Relaxed point defects in Zr4N (Cmce)

Each is one defect in a periodic cell, named by the atoms that it adds and removes. Nearby atoms may have rearranged, and its site needn't be the most stable one. Unless it was free, the lattice is the bulk crystal's, which may come from another functional.

One interstitial Si atom (N16SiZr64), relaxed in r2SCAN with the lattice free:
81
Lattice="6.479 -0.0635 10.5355 -0.0216 -0.0775 21.0844 -12.9251 -11.4639 -10.4869" pbc="T T T"
Zr -9.534 -9.725 -6.501
Zr -11.297 -10.674 -3.868
N -9.662 -11.498 -2.57
Zr -9.644 -9.58 -1.364
Zr -4.855 -6.58 -1.363
Zr -6.401 -9.616 -1.176
Zr -3.237 -3.822 -1.242
Zr -6.618 -7.529 1.27
Zr -4.843 -4.901 1.299
Zr -11.272 -10.685 1.354
Zr -8.025 -10.689 1.41
Si -4.836 -8.659 2.652
Zr -0.003 -3.877 3.836
Zr -9.691 -9.617 3.9
Zr -1.648 -6.629 3.895
Zr -4.962 -6.497 4
Zr -3.243 -3.854 4.047
Zr 1.616 -0.89 3.957
Zr -6.561 -9.634 4.272
N -3.248 -5.796 5.26
N 0.011 -0.07 5.309
Zr -3.272 -7.702 6.48
Zr -1.612 -4.973 6.545
Zr 0.01 -1.969 6.498
Zr -11.298 -10.713 6.64
Zr -4.859 -4.935 6.6
Zr -8.063 -10.758 6.679
Zr -6.508 -7.688 6.71
N -0.011 -5.82 7.875
Zr -9.666 -9.644 9.144
Zr -0.013 -3.907 9.108
Zr -4.876 -6.619 9.214
Zr -1.666 -6.617 9.173
Zr 1.626 -0.871 9.214
Zr 4.864 -0.881 9.246
Zr -3.257 -3.868 9.309
Zr -6.446 -9.633 9.386
N -3.272 -5.783 10.525
N 0.016 -0.041 10.537
N -12.925 -11.536 10.594
Zr -3.277 -7.709 11.735
Zr 0.042 -1.966 11.735
Zr -1.666 -4.917 11.825
Zr -11.211 -10.835 11.854
Zr -8.014 -10.757 11.931
Zr -4.878 -4.958 11.861
Zr -6.483 -7.715 11.953
Zr 3.255 -1.977 11.956
N -0.049 -5.789 13.14
N 3.257 -0.062 13.164
Zr -0.032 -3.869 14.358
Zr -4.901 -6.647 14.499
Zr -1.68 -6.638 14.458
Zr 1.63 -0.91 14.479
Zr 4.851 -0.92 14.509
Zr -3.29 -3.902 14.605
Zr -6.417 -9.687 14.654
N -3.264 -5.827 15.803
N 0.024 -0.085 15.816
Zr -3.249 -7.762 17.002
Zr 0.008 -2 17.032
Zr -4.875 -4.997 17.126
Zr -1.617 -4.997 17.085
Zr -8.028 -10.778 17.216
Zr -6.529 -7.752 17.217
Zr 3.246 -2.017 17.235
N -0.004 -5.827 18.427
N 3.234 -0.104 18.449
Zr -0.016 -3.914 19.641
Zr -1.631 -6.638 19.71
Zr 1.611 -0.933 19.74
Zr 4.847 -0.935 19.791
N -3.26 -5.799 21.032
Zr -3.134 -7.762 22.117
Zr -0.005 -2.014 22.293
Zr -1.621 -5.012 22.367
Zr 3.263 -2.063 22.518
N -0.026 -5.87 23.712
N 3.28 -0.142 23.736
Zr 4.897 -1.014 25.051
Zr 3.244 -2.024 27.768
